Relaxed structures: Pm-3m SrTiO3(100) on Pm-3m ScF3(100)

2 cells of SrTiO3(100) on 2 of ScF3(100), with [01-1] along [011]; the film is strained by +3.3% and +3.3% in the plane and −1.6% along its normal. The learned potential PET-MAD placed the film on the substrate, for up to three pairs of terminations. DFT then relaxed up to 6 Å on each side of the interface, with the rest of the substrate held and the rest of the film rigid, and the same atoms of each slab alone.

The interface (30 F, 30 O, 10 Sc, 10 Sr and 10 Ti atoms), relaxed in r2SCAN+rVV10:
90
Lattice="4.0316 4.0316 0 -4.0316 4.0316 0 0 0 50.4" pbc="T T F"
F 0.011 0.033 6.535
F 1.966 4.043 8.448
Sc 4.031 4.031 8.365
F -0.019 5.997 8.441
F 0.006 2.064 8.467
F -1.969 4.018 8.468
Sc -0.001 4.03 8.666
F 0.004 4.041 10.589
F 4.026 4.034 10.56
Sc 0 0 12.581
F 0 2.016 12.581
F -2.016 4.032 12.581
Sc 0 4.032 12.581
F 2.016 4.032 12.581
F 0 6.047 12.581
F 0 0 14.597
F 0 4.032 14.597
Sc 0 0 16.613
F 0 2.016 16.613
F -2.016 4.032 16.613
Sc 0 4.032 16.613
F 2.016 4.032 16.613
F 0 6.047 16.613
F 0 0 18.628
F 0 4.032 18.628
Sc 0 0 20.644
F 0 2.016 20.644
F -2.016 4.032 20.644
Sc 0 4.032 20.644
F 2.016 4.032 20.644
F 0 6.047 20.644
F 0.015 4.152 22.658
F -0.013 7.939 22.66
F 1.299 2.007 23.64
Sc 0.541 3.828 24.56
Sc -3.493 4.213 24.561
F 0.601 6.039 24.632
F -1.503 3.981 24.866
F 2.527 4.049 24.913
F 0.156 2.014 25.552
O -3.515 3.829 26.631
O 0.467 4.252 26.64
Sr -1.816 1.981 26.818
Sr -1.496 5.985 26.767
O 0.481 2.042 28.463
Ti 0.341 3.914 28.519
Ti -3.698 3.95 28.529
O 2.49 4.058 28.537
O -1.535 4.007 28.561
O 0.393 6.089 28.685
Sr -1.623 1.972 30.513
O 0.48 3.997 30.46
O -3.566 4.115 30.465
Sr -1.621 6.003 30.499
O 0.44 2.012 32.368
Ti -3.592 4.028 32.368
O -1.576 4.028 32.368
Ti 0.44 4.028 32.368
O 2.456 4.028 32.368
O 0.44 6.044 32.368
Sr -1.576 2.012 34.288
O -3.592 4.028 34.288
O 0.44 4.028 34.288
Sr -1.576 6.044 34.288
O 0.44 2.012 36.208
Ti -3.592 4.028 36.208
O -1.576 4.028 36.208
Ti 0.44 4.028 36.208
O 2.456 4.028 36.208
O 0.44 6.044 36.208
Sr -1.576 2.012 38.128
O -3.592 4.028 38.128
O 0.44 4.028 38.128
Sr -1.576 6.044 38.128
O 0.46 2.059 40.034
Ti -3.707 3.927 40.022
Ti 0.325 3.927 40.022
O -1.521 4.041 40.039
O 2.51 4.041 40.039
O 0.46 6.09 40.034
O -3.533 4.032 41.958
O 0.498 4.032 41.958
Sr -1.675 2.031 42.084
Sr -1.675 6.063 42.084
O -1.493 3.998 43.835
O 2.539 3.998 43.835
Ti -3.713 4.14 43.769
Ti 0.318 4.14 43.769
O 0.465 1.935 43.855
O 0.465 5.967 43.855

The strained slab of Pm-3m SrTiO3(100) alone (30 O, 10 Sr and 10 Ti atoms), relaxed in r2SCAN+rVV10:
50
Lattice="4.0316 4.0316 0 -4.0316 4.0316 0 0 0 30.24" pbc="T T F"
O -3.453 4.012 6.508
O 0.421 4.17 6.508
Sr -1.719 1.956 6.755
Sr -1.63 5.898 6.754
O 0.423 2.032 8.369
Ti -3.689 3.937 8.364
Ti 0.349 3.93 8.364
O 2.474 4.012 8.369
O -1.549 4.011 8.464
O 0.423 6.072 8.464
O 0.495 4.035 10.336
O -3.586 4.085 10.336
Sr -1.611 1.975 10.406
Sr -1.614 6.01 10.406
O 0.442 2.017 12.24
Ti -3.589 4.032 12.24
O -1.573 4.032 12.24
Ti 0.442 4.032 12.24
O 2.458 4.032 12.24
O 0.442 6.048 12.24
Sr -1.573 2.017 14.16
O -3.589 4.032 14.16
O 0.442 4.032 14.16
Sr -1.573 6.048 14.16
O 0.442 2.017 16.079
Ti -3.589 4.032 16.079
O -1.573 4.032 16.079
Ti 0.442 4.032 16.079
O 2.458 4.032 16.079
O 0.442 6.048 16.079
Sr -1.573 2.017 17.999
O -3.589 4.032 17.999
O 0.442 4.032 17.999
Sr -1.573 6.048 17.999
O 0.463 2.063 19.905
Ti -3.704 3.931 19.893
Ti 0.328 3.931 19.893
O -1.519 4.045 19.91
O 2.513 4.045 19.91
O 0.463 6.095 19.905
O -3.531 4.037 21.829
O 0.501 4.037 21.829
Sr -1.672 2.035 21.956
Sr -1.672 6.067 21.956
Ti -3.711 4.144 23.641
Ti 0.321 4.144 23.641
O 0.468 1.94 23.727
O -1.49 4.002 23.706
O 2.541 4.002 23.706
O 0.467 5.971 23.727

The interface (30 F, 30 O, 10 Sc, 10 Sr and 10 Ti atoms), relaxed in r2SCAN+rVV10:
90
Lattice="4.0316 4.0316 0 -4.0316 4.0316 0 0 0 51.2" pbc="T T F"
F 0.011 0.033 6.715
Sc 4.031 4.031 8.544
F 0.006 2.064 8.646
F -1.969 4.018 8.647
F 1.966 4.043 8.627
F -0.019 5.997 8.62
Sc -0.001 4.03 8.845
F 4.026 4.034 10.739
F 0.004 4.041 10.768
Sc 0 0 12.761
F 0 2.016 12.761
F -2.016 4.032 12.761
Sc 0 4.032 12.761
F 2.016 4.032 12.761
F 0 6.047 12.761
F 0 0 14.776
F 0 4.032 14.776
Sc 0 0 16.792
F 0 2.016 16.792
F -2.016 4.032 16.792
Sc 0 4.032 16.792
F 2.016 4.032 16.792
F 0 6.047 16.792
F 0 0 18.808
F 0 4.032 18.808
Sc 0 0 20.824
F 0 2.016 20.824
F -2.016 4.032 20.824
Sc 0 4.032 20.824
F 2.016 4.032 20.824
F 0 6.047 20.824
F 0.005 4.356 22.834
F 0.011 7.735 22.83
F -0.709 2.012 23.743
Sc -0.16 0.214 24.715
Sc -0.161 3.805 24.725
F -2.152 4.034 24.806
F 1.881 4.033 24.797
F -0.176 6.072 25.222
F 0.542 2.015 25.59
O -0.099 4.053 27.014
O 3.902 4.052 27.078
O -2.016 2.021 27.288
Ti -0.258 5.961 27.259
Ti -0.262 1.928 27.36
O -1.981 6.006 27.593
Sr -2.201 3.937 29.077
Sr 1.811 3.974 29.081
O 0.116 6.021 29.134
O -0.096 2.085 29.174
O 2.006 2.028 31.029
O 3.995 4.061 31.038
Ti -0.191 1.895 31.096
O -0.07 4.053 31.076
Ti -0.172 5.922 31.051
O 1.995 6.023 31.133
O -0.064 1.996 32.982
Sr -2.08 4.012 32.982
Sr 1.952 4.012 32.982
O -0.064 6.028 32.982
Ti -0.064 1.996 34.902
O 1.952 1.996 34.902
O -0.064 4.012 34.902
O 3.968 4.012 34.902
Ti -0.064 6.028 34.902
O 1.952 6.028 34.902
O -0.064 1.996 36.822
Sr -2.08 4.012 36.822
Sr 1.952 4.012 36.822
O -0.064 6.028 36.822
Ti -0.064 1.996 38.742
O 1.952 1.996 38.742
O -0.064 4.012 38.742
O 3.968 4.012 38.742
Ti -0.064 6.028 38.742
O 1.952 6.028 38.742
O -0.098 1.972 40.643
Sr -2.03 4.044 40.582
Sr 2.002 4.044 40.582
O -0.098 6.004 40.643
O 1.937 2.01 42.567
Ti 0.051 2.077 42.62
O -0.029 3.994 42.569
O 1.937 6.042 42.567
Ti 0.051 6.108 42.62
O -0.029 8.026 42.569
Sr -1.947 4.083 44.225
Sr 2.085 4.083 44.225
O -0.139 1.959 44.473
O -0.139 5.991 44.473

The strained slab of Pm-3m SrTiO3(100) alone (30 O, 10 Sr and 10 Ti atoms), relaxed in r2SCAN+rVV10:
50
Lattice="4.0316 4.0316 0 -4.0316 4.0316 0 0 0 30.24" pbc="T T F"
O -0.031 3.928 6.522
O -1.99 6 6.522
O 2.042 6.001 6.522
O -0.03 7.96 6.522
Ti -0.177 2.115 6.591
Ti -0.177 6.146 6.591
Sr -2.156 4.093 8.276
Sr 1.876 4.093 8.276
O -0.007 1.947 8.4
O -0.008 5.978 8.4
Ti -0.174 2.112 10.333
O -0.046 3.966 10.322
O -2.028 6.016 10.322
O 2.004 6.016 10.322
Ti -0.174 6.144 10.333
O -0.046 7.998 10.322
O -0.062 2.001 12.232
Sr -2.078 4.017 12.232
Sr 1.954 4.017 12.232
O -0.062 6.032 12.232
Ti -0.062 2.001 14.152
O 1.954 2.001 14.152
O -0.062 4.017 14.152
O 3.97 4.017 14.152
Ti -0.062 6.032 14.152
O 1.954 6.032 14.152
O -0.062 2.001 16.072
Sr -2.078 4.017 16.072
Sr 1.954 4.017 16.072
O -0.062 6.032 16.072
Ti -0.062 2.001 17.992
O 1.954 2.001 17.992
O -0.062 4.017 17.992
O 3.97 4.017 17.992
Ti -0.062 6.032 17.992
O 1.954 6.032 17.992
Sr -2.028 4.048 19.832
Sr 2.004 4.048 19.832
O -0.096 1.977 19.893
O -0.096 6.009 19.893
O 1.939 2.015 21.817
O -0.027 3.999 21.819
O 1.939 6.047 21.817
O -0.027 8.03 21.819
Ti 0.053 2.082 21.87
Ti 0.053 6.113 21.87
Sr -1.945 4.087 23.475
Sr 2.086 4.087 23.475
O -0.137 1.964 23.723
O -0.137 5.996 23.723
